Relaxed point defects in Cu2CdSiTe4 (I-42m)

Each is one defect in a periodic cell, named by the atoms that it adds and removes. Nearby atoms may have rearranged, and its site needn't be the most stable one. Unless it was free, the lattice is the bulk crystal's, which may come from another functional.

One Te vacancy (Cd6Cu12Si6Te23, charge +2), relaxed in r2SCAN+rVV10:
47
Lattice="3.0581 -9.1744 -5.8923 3.0581 9.1744 -5.8923 9.1744 -3.0581 5.8923" pbc="T T T"
Cu 6.117 -3.045 -8.817
Te 7.517 -4.705 -7.492
Te 10.786 -1.474 -7.479
Te 4.725 -1.401 -7.474
Te 4.67 4.662 -7.473
Si 6.114 -6.137 -5.94
Cd 9.151 -3.115 -5.871
Si 12.212 -0.036 -5.944
Si 5.905 -0.205 -5.644
Te 13.642 -1.441 -4.354
Te 7.553 -7.423 -4.29
Te 4.803 -4.653 -4.34
Te 10.892 -4.665 -4.305
Te 10.795 1.321 -4.313
Te 7.429 4.681 -4.304
Te 4.669 7.518 -4.348
Te 7.539 -1.422 -4.237
Te 4.685 1.415 -4.23
Cu 6.493 -9.445 -3.379
Cu 2.794 -5.723 -3.402
Cu 9.267 -6.072 -2.959
Cu 12.207 2.997 -2.973
Cu 9.135 6.073 -2.984
Cu 12.265 -3.033 -2.896
Cu 2.996 -0.032 -2.918
Cu 9.164 -0.014 -2.86
Cu 6.111 3.026 -2.861
Cu 6.12 -3.064 -2.849
Te 10.553 -7.803 -1.625
Te 7.852 -4.435 -1.634
Te 4.462 -1.634 -1.568
Te 10.626 -1.63 -1.561
Te 7.768 1.64 -1.552
Te 1.625 1.654 -1.626
Te 10.571 4.437 -1.641
Cd 12.163 -6.187 0.013
Si 3.025 -3.065 -0.041
Si 9.199 -3.016 0.009
Cd 6.108 0.014 0.047
Si 9.189 3.069 -0.002
Cd 12.192 0.017 0.059
Cd 6.438 -5.785 0.301
Te 10.561 -4.487 1.581
Te 7.757 -1.67 1.599
Te 10.567 1.681 1.618
Cu 9.16 -0.001 2.921
Cd 9.155 -3.082 5.811

One Te vacancy (Cd6Cu12Si6Te23, charge -2), relaxed in r2SCAN+rVV10:
47
Lattice="3.0581 -9.1744 -5.8923 3.0581 9.1744 -5.8923 9.1744 -3.0581 5.8923" pbc="T T T"
Cu 6.135 -2.968 -8.764
Cd 7.699 1.586 -7.652
Te 7.599 -4.647 -7.487
Te 10.783 -1.358 -7.46
Te 4.745 4.657 -7.462
Te 4.814 -1.288 -7.365
Si 6.162 -6.033 -5.908
Cd 9.154 -2.983 -5.786
Si 12.194 0.075 -5.829
Si 6.348 0.159 -5.776
Cd 3.115 3.02 -5.791
Si 6.147 6.068 -5.802
Te 10.678 1.512 -4.475
Te 7.631 4.577 -4.475
Te 7.672 -7.384 -4.364
Te 4.817 -4.547 -4.344
Te 13.675 -1.345 -4.265
Te 4.738 7.592 -4.275
Te 10.877 -4.628 -4.236
Te 4.724 1.383 -4.168
Te 7.525 -1.455 -4.108
Cu 6.311 -9.106 -3.145
Cu 3.124 -5.937 -3.137
Cu 9.266 0.021 -2.954
Cu 12.195 2.945 -2.97
Cu 6.189 3.112 -2.951
Cu 9.068 6.092 -2.963
Cu 3.053 -0.03 -2.864
Cu 9.191 -5.962 -2.818
Cu 12.303 -3 -2.839
Cu 6.242 -3.147 -2.694
Te 10.594 -7.743 -1.56
Te 1.671 1.692 -1.559
Te 7.831 1.674 -1.582
Te 10.594 4.475 -1.598
Te 4.467 -1.681 -1.519
Te 10.599 -1.631 -1.504
Te 7.668 -4.656 -1.258
Cd 12.219 -12.193 0.017
Cd 12.242 -6.006 -0.036
Si 9.146 -3.099 0.021
Cd 6.178 -0.006 -0.02
Si 9.185 3.106 0.041
Te 7.773 -1.655 1.642
Te 10.625 1.715 1.626
Te 10.565 -4.472 1.659
Cu 9.194 0.037 2.96

One Te vacancy (Cd6Cu12Si6Te23, charge +1, atomic moments summing to 0.6 μB), relaxed in r2SCAN+rVV10:
47
Lattice="3.0581 -9.1744 -5.8923 3.0581 9.1744 -5.8923 9.1744 -3.0581 5.8923" pbc="T T T"
Cu 6.066 -3.033 -8.774
Te 7.512 -4.704 -7.482
Te 10.779 -1.481 -7.457
Te 4.76 -1.353 -7.413
Te 4.649 4.658 -7.44
Si 6.105 -6.132 -5.932
Si 6.249 0.138 -5.934
Si 6.074 6.115 -5.918
Cd 9.1 -3.082 -5.813
Cd 3.047 3.014 -5.773
Te 7.553 -7.445 -4.295
Te 4.77 -4.688 -4.31
Te 10.878 -4.674 -4.313
Te 13.616 -1.45 -4.341
Te 7.482 -1.4 -4.276
Te 4.705 1.344 -4.266
Te 10.791 1.309 -4.307
Te 7.419 4.676 -4.294
Te 4.646 7.506 -4.317
Cu 6.477 -9.456 -3.353
Cu 2.781 -5.773 -3.334
Cu 9.254 -6.074 -2.952
Cu 12.192 2.991 -2.96
Cu 9.128 6.067 -2.973
Cu 6.117 -3.051 -2.88
Cu 12.277 -3.078 -2.877
Cu 9.145 -0.068 -2.902
Cu 3.004 -0.045 -2.933
Cu 6.061 2.998 -2.903
Te 10.576 -7.775 -1.604
Te 7.828 -4.434 -1.627
Te 4.452 -1.652 -1.577
Te 10.631 -1.639 -1.56
Te 1.629 1.64 -1.619
Te 7.767 1.632 -1.595
Te 10.566 4.437 -1.62
Si 9.161 -9.2 -0.054
Cd 12.234 -6.121 -0.012
Si 9.201 -3.023 0.006
Cd 6.115 0.01 0.014
Si 9.166 3.047 -0.005
Cd 6.413 -5.809 0.296
Te 10.545 -4.502 1.586
Te 7.751 -1.673 1.599
Te 10.565 1.675 1.611
Cu 9.162 -0.002 2.931
Cd 9.152 -3.078 5.833

One Si vacancy (Cd6Cu12Si5Te24, charge -4), loosely relaxed in r2SCAN+rVV10:
47
Lattice="3.0581 -9.1744 -5.8923 3.0581 9.1744 -5.8923 9.1744 -3.0581 5.8923" pbc="T T T"
Cd 6.092 0.012 -11.693
Cu 6.013 -3.011 -8.78
Te 7.51 -4.681 -7.472
Te 10.791 -1.426 -7.479
Te 4.71 4.689 -7.467
Te 4.832 -1.278 -7.395
Te 7.43 1.31 -7.422
Cd 3.178 -2.947 -6.072
Cd 9.073 2.944 -6.031
Si 6.098 -6.068 -5.898
Si 12.21 -0.018 -5.884
Cd 9.037 -2.982 -5.736
Cd 3.144 2.969 -5.728
Te 7.535 -7.518 -4.359
Te 7.438 -1.308 -4.375
Te 4.788 1.326 -4.379
Te 4.712 -4.661 -4.317
Te 10.823 -4.697 -4.34
Te 10.81 1.395 -4.297
Te 7.508 4.689 -4.311
Te 4.716 7.515 -4.26
Te 13.611 -1.381 -4.234
Cu 9.178 -6.116 -2.961
Cu 6.253 -3.037 -2.981
Cu 9.154 -0.125 -2.978
Cu 3.101 0.096 -2.977
Cu 6.002 3.022 -2.979
Cu 6.086 -9.088 -2.914
Cu 3.159 -6.137 -2.908
Cu 12.27 -3.153 -2.876
Te 7.778 1.651 -1.692
Te 10.578 -7.766 -1.567
Te 4.476 -1.674 -1.643
Te 1.619 1.638 -1.552
Te 10.59 4.466 -1.572
Te 7.781 -4.502 -1.54
Te 10.628 -1.653 -1.549
Cd 6.117 0.024 -0.101
Si 9.213 -3.068 -0.007
Si 3.061 -3.038 -0.003
Si 9.128 3.034 -0.02
Te 10.614 -4.461 1.593
Te 7.76 -1.639 1.554
Te 10.57 1.664 1.555
Cu 9.197 -6.121 2.941
Cu 6.104 -3.056 2.937
Cu 9.176 0.006 2.944

One Si vacancy (Cd6Cu12Si5Te24, charge -3, atomic moments summing to 0.7 μB), relaxed in r2SCAN+rVV10:
47
Lattice="3.0581 -9.1744 -5.8923 3.0581 9.1744 -5.8923 9.1744 -3.0581 5.8923" pbc="T T T"
Cd 6.101 0.013 -11.698
Cu 6.002 -3.006 -8.788
Te 7.503 -4.674 -7.485
Te 10.783 -1.412 -7.488
Te 4.722 4.675 -7.474
Te 4.816 -1.291 -7.376
Te 7.415 1.301 -7.38
Cd 3.155 -2.967 -6.064
Cd 9.076 2.957 -6.042
Si 6.103 -6.083 -5.905
Si 12.216 -0.02 -5.886
Si 6.105 6.126 -5.879
Cd 9.032 -2.958 -5.778
Cd 3.165 2.954 -5.768
Te 7.534 -7.522 -4.357
Te 4.712 -4.672 -4.328
Te 10.811 -4.688 -4.345
Te 7.425 -1.292 -4.33
Te 4.81 1.312 -4.336
Te 10.82 1.409 -4.311
Te 7.511 4.686 -4.312
Te 13.621 -1.382 -4.236
Te 4.715 7.523 -4.25
Cu 9.177 -6.115 -2.966
Cu 6.22 -3.035 -2.979
Cu 9.168 -0.094 -2.979
Cu 3.099 0.078 -2.975
Cu 6.022 3.026 -2.957
Cu 9.158 6.119 -2.952
Cu 6.072 -9.061 -2.904
Cu 3.179 -6.149 -2.909
Cu 12.276 -3.159 -2.893
Te 7.79 1.659 -1.654
Te 10.572 -7.772 -1.578
Te 7.774 -4.492 -1.564
Te 4.456 -1.681 -1.622
Te 10.629 -1.659 -1.569
Te 1.622 1.633 -1.569
Te 10.603 4.474 -1.578
Cd 6.113 0.017 -0.09
Si 9.198 -3.064 -0.01
Si 9.152 3.054 -0.017
Te 10.585 1.651 1.55
Te 10.605 -4.465 1.58
Te 7.757 -1.639 1.556
Cu 9.207 -6.127 2.944
Cu 9.177 0.007 2.941

One interstitial Te atom (Cd6Cu12Si6Te25, charge -2), relaxed in r2SCAN+rVV10:
49
Lattice="3.0581 -9.1744 -5.8923 3.0581 9.1744 -5.8923 9.1744 -3.0581 5.8923" pbc="T T T"
Cu 6.167 2.912 -8.861
Cu 9.155 -0.01 -8.833
Cu 6.154 -3.125 -8.743
Te 4.639 -1.425 -7.577
Te 4.878 4.768 -7.609
Te 10.878 -1.392 -7.536
Te 7.519 -4.833 -7.429
Te 7.511 1.315 -7.391
Cd 9.791 -3.67 -6.363
Cd 3.317 3.108 -6.066
Cd 3.126 -3.1 -5.905
Si 6.077 -0.17 -5.858
Si 12.279 -0.074 -5.883
Si 6.149 -6.169 -5.793
Cd 15.124 -3.232 -5.809
Cd 8.98 2.934 -5.621
Te 7.585 -1.719 -4.567
Te 4.594 1.284 -4.432
Te 11.839 -6.176 -4.303
Te 10.869 1.286 -4.302
Te 4.687 7.485 -4.252
Te 7.574 -7.517 -4.187
Te 4.732 -4.748 -4.241
Te 13.572 -1.509 -4.222
Te 7.398 4.78 -4.221
Te 10.009 -4.025 -3.669
Cu 9.086 -0.201 -3.232
Cu 5.929 2.955 -3.114
Cu 6.142 -3.039 -2.894
Cu 3.053 -0.032 -2.857
Cu 12.052 -2.856 -2.669
Cu 8.934 -6.103 -2.543
Te 7.733 1.567 -2.008
Te 10.714 4.42 -1.843
Te 10.618 -7.811 -1.551
Te 4.589 -1.549 -1.509
Te 10.426 -1.374 -1.384
Te 1.65 1.471 -1.341
Te 7.499 -4.469 -1.218
Si 8.528 3.668 -0.79
Si 3.094 -2.967 -0.013
Cd 6.301 0.263 0.002
Si 9.145 -2.986 0.079
Te 10.645 -4.437 1.538
Te 7.812 -1.506 1.619
Te 11.005 1.247 1.734
Cu 9.3 -6.204 2.759
Cu 6.203 -3.006 2.836
Cu 9.35 -0.129 3.125

One interstitial Te atom (Cd6Cu12Si6Te25, charge -1, atomic moments summing to 0.7 μB), relaxed in r2SCAN+rVV10:
49
Lattice="3.0581 -9.1744 -5.8923 3.0581 9.1744 -5.8923 9.1744 -3.0581 5.8923" pbc="T T T"
Cu 6.15 -3.169 -8.767
Cu 9.106 -0.033 -8.83
Cu 6.133 2.92 -8.834
Te 10.888 -1.375 -7.586
Te 4.809 4.739 -7.592
Te 4.746 -1.436 -7.455
Te 7.523 -4.831 -7.419
Te 7.504 1.33 -7.385
Cd 9.742 -3.564 -6.351
Cd 3.305 3.022 -6.053
Cd 3.112 -3.101 -5.885
Si 6.116 -6.159 -5.809
Si 6.128 -0.108 -5.778
Cd 8.961 2.917 -5.595
Te 7.612 -1.625 -4.471
Te 13.601 -1.495 -4.295
Te 4.663 1.327 -4.336
Te 10.878 1.295 -4.316
Te 4.644 7.476 -4.278
Te 7.522 -7.539 -4.208
Te 12.19 -5.772 -4.216
Te 4.708 -4.759 -4.233
Te 7.396 4.783 -4.212
Te 9.9 -4.099 -3.654
Cu 9.154 -0.151 -3.103
Cu 6.054 2.941 -2.983
Cu 12.149 -3.102 -2.891
Cu 6.132 -3.044 -2.927
Cu 3.045 -0.007 -2.866
Cu 8.85 -6.154 -2.528
Te 10.684 4.435 -1.904
Te 7.814 1.564 -1.777
Te 10.617 -7.777 -1.593
Te 4.518 -1.609 -1.552
Te 10.552 -1.573 -1.506
Te 1.628 1.506 -1.389
Te 7.442 -4.474 -1.218
Si 8.524 3.78 -0.739
Si 9.215 -9.226 -0.035
Si 3.043 -3.011 -0.01
Si 9.132 -3.034 0.048
Cd 6.147 0.154 -0.032
Cd 12.072 5.937 0.005
Te 10.641 -4.429 1.542
Te 7.817 -1.505 1.552
Te 10.934 1.223 1.678
Cu 9.298 -6.199 2.745
Cu 6.2 -2.981 2.787
Cu 9.291 -0.106 3.09

One interstitial Cd atom (Cd7Cu12Si6Te24, charge +1, atomic moments summing to 0.6 μB), relaxed in r2SCAN+rVV10:
49
Lattice="3.0581 -9.1744 -5.8923 3.0581 9.1744 -5.8923 9.1744 -3.0581 5.8923" pbc="T T T"
Cu 6.091 -3.077 -8.81
Cu 9.176 -0.008 -8.751
Te 7.538 -4.694 -7.483
Te 4.719 -1.406 -7.478
Te 7.531 1.421 -7.458
Te 4.66 4.65 -7.53
Te 10.797 -1.456 -7.236
Si 6.043 6.063 -5.952
Cd 3.094 -9.084 -5.91
Si 6.089 -6.041 -5.887
Cd 3.061 -3.053 -5.891
Si 6.114 0.002 -5.884
Cd 3.053 3.044 -5.878
Cd 9.081 -3.146 -5.734
Te 7.528 -7.466 -4.33
Te 4.698 -4.659 -4.282
Te 10.874 -4.719 -4.266
Te 7.503 -1.366 -4.26
Te 13.672 -1.402 -4.27
Te 4.721 1.41 -4.302
Te 10.86 1.424 -4.294
Te 7.504 4.672 -4.326
Te 4.653 7.506 -4.309
Cu 9.233 -0.025 -2.972
Cu 3.086 -6.113 -2.942
Cu 9.194 -6.115 -2.934
Cu 6.14 -3.052 -2.919
Cu 12.264 -3.05 -2.929
Cu 3.078 0.01 -2.938
Cu 6.095 3.055 -2.934
Cu 9.185 6.106 -2.87
Te 7.898 1.748 -1.706
Te 10.595 -7.77 -1.593
Te 7.799 -4.457 -1.595
Te 4.475 -1.651 -1.599
Te 10.612 -1.655 -1.594
Te 1.688 1.68 -1.605
Te 10.652 4.5 -1.566
Cd 6.314 0.204 -0.127
Cd 6.175 -6.121 -0.026
Si 9.247 -3.084 -0.003
Si 9.224 3.106 0.009
Si 9.243 -9.137 0.058
Cd 4.716 -1.398 1.535
Te 10.622 -4.476 1.601
Te 7.833 -1.652 1.553
Te 10.585 1.653 1.582
Cu 9.19 -6.102 2.951
Cu 9.186 0.007 2.959

One interstitial Si atom (Cd6Cu12Si7Te24, charge +1, atomic moments summing to 0.5 μB), relaxed in r2SCAN+rVV10:
49
Lattice="3.0581 -9.1744 -5.8923 3.0581 9.1744 -5.8923 9.1744 -3.0581 5.8923" pbc="T T T"
Cu 9.198 -0.102 -8.862
Cu 6.045 -3.085 -8.795
Te 7.502 -4.73 -7.498
Te 4.705 -1.402 -7.461
Te 7.575 1.413 -7.509
Te 4.818 4.827 -7.393
Te 10.77 -1.461 -7.232
Cd 3.112 3.14 -5.956
Si 6.052 -6.096 -5.917
Si 6.144 0.016 -5.915
Cd 9.035 -3.215 -5.737
Te 7.515 -7.481 -4.355
Te 4.739 1.452 -4.371
Te 4.716 -4.678 -4.313
Te 10.87 -4.717 -4.255
Te 7.568 -1.327 -4.292
Te 7.525 4.546 -4.305
Te 4.537 7.547 -4.3
Te 13.663 -1.346 -4.216
Te 10.907 1.459 -4.23
Cu 6.204 -3.06 -3.029
Cu 3.115 0.024 -3.033
Cu 9.05 6.141 -2.981
Cu 9.186 -6.136 -2.945
Cu 3.085 -6.034 -2.869
Cu 12.257 -3.038 -2.919
Cu 9.246 0.028 -2.932
Cu 6.099 2.993 -2.88
Te 4.55 -1.623 -1.735
Te 10.591 -7.796 -1.611
Te 7.795 -4.468 -1.618
Te 10.614 -1.635 -1.574
Te 1.672 1.624 -1.644
Te 7.836 1.672 -1.595
Te 10.574 4.534 -1.586
Cd 6.198 0.029 -0.099
Cd 12.176 -12.104 -0.015
Cd 6.222 -6.173 -0.023
Cd 12.225 -6.128 -0.009
Si 9.246 -3.105 -0.02
Si 9.199 3.098 0.011
Si 9.242 -9.108 0.086
Si 3.24 -2.862 0.122
Te 10.62 -4.48 1.589
Te 7.832 -1.704 1.554
Te 10.573 1.644 1.564
Si 4.613 -1.481 1.668
Cu 9.184 -0.017 2.931
Cu 9.239 -6.064 3.056

Te in place of one Cu atom (Cd6Cu11Si6Te25, charge +1), loosely relaxed in r2SCAN+rVV10:
48
Lattice="3.0581 -9.1744 -5.8923 3.0581 9.1744 -5.8923 9.1744 -3.0581 5.8923" pbc="T T T"
Cu 6.101 -3.071 -8.846
Te 7.521 -4.738 -7.529
Te 4.656 -1.452 -7.519
Te 10.83 -1.537 -7.548
Te 4.487 4.858 -7.402
Te 8.01 0.871 -7.067
Si 6.111 -6.17 -5.982
Cd 9.16 -3.107 -5.901
Cd 15.102 -2.929 -5.882
Si 12.105 -0.031 -5.929
Si 6.009 6.221 -5.865
Si 6.074 -0.179 -5.832
Te 4.906 -4.436 -4.542
Te 7.499 -7.501 -4.324
Te 10.846 -4.722 -4.313
Te 13.566 -1.234 -4.302
Te 4.737 1.375 -4.333
Te 10.797 1.455 -4.307
Te 7.392 4.793 -4.271
Te 4.56 7.612 -4.348
Te 7.572 -1.457 -4.22
Cu 6.235 -9.33 -3.136
Cu 9.183 -6.123 -2.98
Cu 12.291 -3.041 -3.041
Cu 3.06 0.009 -2.962
Cu 6.124 3.025 -2.96
Cu 9.212 0.019 -2.933
Cu 6.197 -3.011 -2.828
Te 3.79 -5.902 -2.282
Te 10.49 -7.855 -1.652
Te 10.595 -1.69 -1.651
Te 7.799 -4.507 -1.584
Te 4.424 -1.663 -1.598
Te 1.6 1.611 -1.624
Te 7.751 1.623 -1.608
Te 10.566 4.454 -1.592
Cd 12.019 -6.109 -0.133
Si 9.164 -3.033 -0.042
Cd 12.148 -0.096 0.042
Cd 6.082 -0.005 -0.021
Si 9.152 3.032 -0.019
Cd 6.069 -5.931 0.092
Te 7.752 -1.658 1.548
Te 10.576 -4.413 1.559
Te 10.557 1.641 1.586
Cu 9.115 -6.027 2.85
Cu 6.156 -3.116 2.882
Cu 9.158 -0.02 2.922

Cu in place of one Te atom (Cd6Cu13Si6Te23, charge -1), relaxed in r2SCAN+rVV10:
48
Lattice="3.0581 -9.1744 -5.8923 3.0581 9.1744 -5.8923 9.1744 -3.0581 5.8923" pbc="T T T"
Cd 6.12 0.018 -11.653
Cu 6.091 -2.997 -8.824
Te 7.557 -4.706 -7.574
Cu 7.188 1.024 -7.545
Te 4.804 4.682 -7.451
Te 4.525 -1.566 -7.408
Te 10.766 -1.358 -7.445
Si 6.02 -0.037 -5.996
Si 6.16 -6.073 -5.935
Cd 9.082 -3.036 -5.866
Cd 3.092 3.028 -5.882
Si 12.235 -0.018 -5.802
Si 6.137 6.157 -5.771
Te 10.716 1.495 -4.485
Te 7.635 4.584 -4.491
Te 7.625 -7.441 -4.373
Te 4.804 -4.653 -4.317
Te 10.857 -4.649 -4.343
Te 7.456 -1.373 -4.304
Te 4.674 1.346 -4.285
Te 13.741 -1.329 -4.111
Te 4.788 7.675 -4.091
Cu 9.213 0.019 -3.037
Cu 12.195 2.951 -2.951
Cu 6.159 3.062 -3.048
Cu 9.26 -6.066 -2.941
Cu 6.174 -3.027 -2.865
Cu 12.264 -3.048 -2.905
Cu 3.04 -0.012 -2.874
Cu 9.084 6.065 -2.949
Cu 6.191 -8.799 -2.769
Cu 3.388 -6.093 -2.778
Te 10.553 -7.828 -1.573
Te 7.816 -4.473 -1.562
Te 10.573 -1.623 -1.594
Te 7.806 1.666 -1.648
Te 10.631 4.487 -1.555
Te 4.463 -1.649 -1.539
Te 1.633 1.649 -1.539
Cd 5.849 -6.484 -0.916
Si 9.174 -3.043 0.021
Cd 6.184 0.011 -0.045
Si 9.178 3.072 -0.014
Cd 12.09 -6.205 0.089
Te 7.75 -1.66 1.622
Te 10.599 1.666 1.569
Te 10.536 -4.457 1.657
Cu 9.196 0.002 2.949

Cu in place of one Te atom (Cd6Cu13Si6Te23, charge -3), relaxed in r2SCAN+rVV10:
48
Lattice="3.0581 -9.1744 -5.8923 3.0581 9.1744 -5.8923 9.1744 -3.0581 5.8923" pbc="T T T"
Te 7.607 -1.254 -9.832
Cu 6.007 -2.959 -8.737
Cu 6.917 0.758 -8.034
Te 7.56 -4.675 -7.6
Te 10.734 -1.375 -7.583
Te 4.813 4.65 -7.546
Te 4.444 -1.627 -7.229
Cd 8.566 2.406 -6.805
Si 6.12 -0.032 -6.058
Si 6.163 -6.063 -5.964
Cd 9.136 -3.006 -5.935
Cd 3.139 3.049 -5.927
Si 12.177 -0.123 -5.737
Si 6.042 6.112 -5.682
Te 10.589 1.545 -4.574
Te 7.67 4.459 -4.57
Te 7.644 -7.402 -4.385
Te 4.835 -4.631 -4.336
Te 10.875 -4.607 -4.323
Te 7.493 -1.41 -4.306
Te 4.717 1.339 -4.329
Te 14.007 -1.486 -3.958
Cu 9.209 0.044 -3.042
Cu 12.141 2.899 -2.997
Cu 6.166 3.055 -3.044
Cu 9.051 6.02 -3.04
Cu 9.247 -5.995 -2.918
Cu 3.098 -0.034 -2.919
Cu 6.188 -8.737 -2.802
Cu 3.528 -6.094 -2.756
Cu 6.222 -3.052 -2.847
Cu 12.336 -3.069 -2.827
Te 10.479 -7.856 -1.568
Te 10.59 -1.609 -1.615
Te 7.773 1.645 -1.602
Te 1.662 1.662 -1.616
Te 10.579 4.452 -1.594
Te 7.744 -4.544 -1.451
Te 4.435 -1.717 -1.529
Cd 6.11 -0.034 -0.062
Cd 12.206 -12.212 -0.006
Si 9.163 -3.043 -0.026
Si 9.157 3.076 0.003
Cd 11.959 -6.29 0.167
Te 7.741 -1.657 1.591
Te 10.611 1.676 1.558
Te 10.485 -4.426 1.684
Cu 9.164 0.033 2.934

Cu in place of one Te atom (Cd6Cu13Si6Te23, charge -2, atomic moments summing to 0.6 μB), relaxed in r2SCAN+rVV10:
48
Lattice="3.0581 -9.1744 -5.8923 3.0581 9.1744 -5.8923 9.1744 -3.0581 5.8923" pbc="T T T"
Cd 6.094 0.021 -11.678
Te 7.663 -1.249 -9.744
Cu 6.005 -2.959 -8.744
Cu 7.16 0.751 -7.827
Te 7.536 -4.686 -7.603
Te 10.788 -1.394 -7.508
Te 4.816 4.603 -7.521
Te 4.413 -1.575 -7.319
Cd 8.673 2.564 -6.805
Si 6.037 -0.028 -6.053
Si 6.156 -6.08 -5.967
Cd 9.088 -3.025 -5.913
Cd 3.1 3.036 -5.915
Si 12.203 -0.04 -5.823
Si 6.021 6.151 -5.74
Te 10.661 1.486 -4.533
Te 7.622 4.553 -4.533
Te 7.684 -7.405 -4.426
Te 10.856 -4.626 -4.354
Te 4.791 -4.699 -4.327
Te 7.445 -1.397 -4.331
Te 4.676 1.339 -4.313
Te 13.739 -1.329 -4.137
Cu 9.184 0.015 -3.05
Cu 6.148 3.065 -3.062
Cu 12.172 2.865 -2.954
Cu 9.105 6.009 -2.999
Cu 9.256 -6.01 -2.924
Cu 6.194 -3.082 -2.891
Cu 12.265 -3.029 -2.902
Cu 3.057 -0.053 -2.901
Cu 6.307 -8.746 -2.809
Cu 3.445 -6.191 -2.763
Te 10.532 -7.831 -1.587
Te 4.446 -1.721 -1.562
Te 10.548 -1.624 -1.6
Te 1.64 1.625 -1.573
Te 7.779 1.659 -1.645
Te 10.632 4.444 -1.565
Te 7.748 -4.538 -1.496
Cd 6.146 -0.052 -0.098
Si 9.152 -3.07 -0.002
Si 9.162 3.062 -0.013
Cd 12.022 -6.254 0.154
Te 7.745 -1.662 1.6
Te 10.601 1.671 1.568
Te 10.483 -4.472 1.684
Cu 9.189 0 2.941

Cu in place of one Te atom (Cd6Cu13Si6Te23, charge -4, atomic moments summing to 0.6 μB), loosely relaxed in r2SCAN+rVV10:
48
Lattice="3.0581 -9.1744 -5.8923 3.0581 9.1744 -5.8923 9.1744 -3.0581 5.8923" pbc="T T T"
Cd 6.055 0.014 -11.661
Te 7.602 -1.199 -9.689
Cu 5.976 -2.949 -8.725
Cu 6.927 0.795 -8.012
Te 10.734 -1.385 -7.672
Te 7.538 -4.677 -7.611
Te 4.809 4.656 -7.595
Te 4.42 -1.635 -7.197
Cd 8.586 2.389 -6.738
Si 6.1 0.009 -6.074
Si 6.163 -6.079 -5.968
Cd 9.142 -2.969 -5.999
Cd 3.163 3.068 -5.961
Si 12.217 -0.23 -5.771
Si 5.983 6.143 -5.705
Te 10.634 1.489 -4.602
Te 7.643 4.466 -4.605
Te 7.65 -7.413 -4.395
Te 10.869 -4.586 -4.351
Te 4.847 -4.644 -4.343
Te 7.491 -1.4 -4.346
Te 4.673 1.345 -4.313
Te 14.06 -1.472 -3.793
Cu 9.201 0.041 -3.067
Cu 6.153 3.064 -3.064
Cu 9.064 5.995 -3.079
Cu 12.126 2.891 -3.027
Cu 9.26 -6.002 -2.937
Cu 6.24 -3.052 -2.875
Cu 3.068 -0.048 -2.898
Cu 6.202 -8.682 -2.753
Cu 12.319 -3.089 -2.808
Cu 3.589 -6.05 -2.677
Te 10.479 -7.859 -1.593
Te 4.458 -1.73 -1.558
Te 10.582 -1.599 -1.621
Te 1.629 1.625 -1.572
Te 7.774 1.656 -1.625
Te 10.599 4.464 -1.586
Te 7.752 -4.547 -1.471
Cd 6.112 -0.043 -0.081
Si 9.167 -3.044 -0.042
Si 9.16 3.084 -0.011
Cd 11.945 -6.326 0.172
Te 10.617 1.675 1.546
Te 7.752 -1.66 1.579
Te 10.474 -4.434 1.673
Cu 9.181 0.022 2.938

Cu in place of one Si atom (Cd6Cu13Si5Te24, charge -3), relaxed in r2SCAN+rVV10:
48
Lattice="3.0581 -9.1744 -5.8923 3.0581 9.1744 -5.8923 9.1744 -3.0581 5.8923" pbc="T T T"
Cd 6.087 0.003 -11.706
Cu 6.05 -3.05 -8.843
Te 7.502 -4.677 -7.478
Te 4.738 -1.365 -7.509
Te 10.795 -1.431 -7.489
Te 7.504 1.39 -7.499
Te 4.7 4.687 -7.475
Cd 3.134 -2.977 -6.018
Cd 9.104 2.975 -5.973
Si 6.098 -6.072 -5.896
Cu 6.118 0.002 -5.893
Si 12.198 -0.006 -5.898
Si 6.112 6.114 -5.89
Cd 9.064 -2.995 -5.794
Cd 3.14 2.979 -5.782
Te 7.539 -7.518 -4.359
Te 10.807 -4.708 -4.356
Te 4.715 -4.654 -4.315
Te 7.502 -1.378 -4.273
Te 13.61 -1.371 -4.271
Te 4.736 1.38 -4.274
Te 10.815 1.403 -4.29
Te 7.517 4.689 -4.304
Te 4.719 7.515 -4.273
Cu 9.177 -6.12 -2.961
Cu 12.243 -3.11 -2.963
Cu 6.116 -9.126 -2.942
Cu 3.112 -6.108 -2.948
Cu 6.195 -3.063 -2.916
Cu 9.197 -0.084 -2.935
Cu 3.063 0.053 -2.93
Cu 6.057 3.055 -2.935
Te 7.784 1.645 -1.669
Te 10.572 -7.771 -1.576
Te 4.461 -1.672 -1.614
Te 10.644 -1.671 -1.553
Te 10.585 4.465 -1.573
Te 7.788 -4.506 -1.535
Te 1.609 1.644 -1.544
Cd 6.126 0.012 -0.079
Si 9.214 -3.069 -0.001
Si 9.142 3.034 -0.014
Te 10.568 1.637 1.546
Te 10.611 -4.467 1.601
Te 7.768 -1.647 1.562
Cu 9.188 -6.113 2.947
Cu 6.113 -3.056 2.937
Cu 9.171 0.002 2.948
